Relaxed crystal structures

AlNbO4 (C2/m), relaxed in r2SCAN:
{"group": "C2/m", "cell": {"a": 9.094, "b": 5.989, "c": 4.539, "beta": 88.9}, "sites": [["Al", "4g", 0, 0.2542, 0], ["Nb", "4i", 0.2351, 0, 0.4695], ["O", "8j", 0.1497, 0.2589, 0.2975], ["O", "4i", 0.4025, 0, 0.191], ["O", "4i", 0.0934, 0, 0.8055]]}
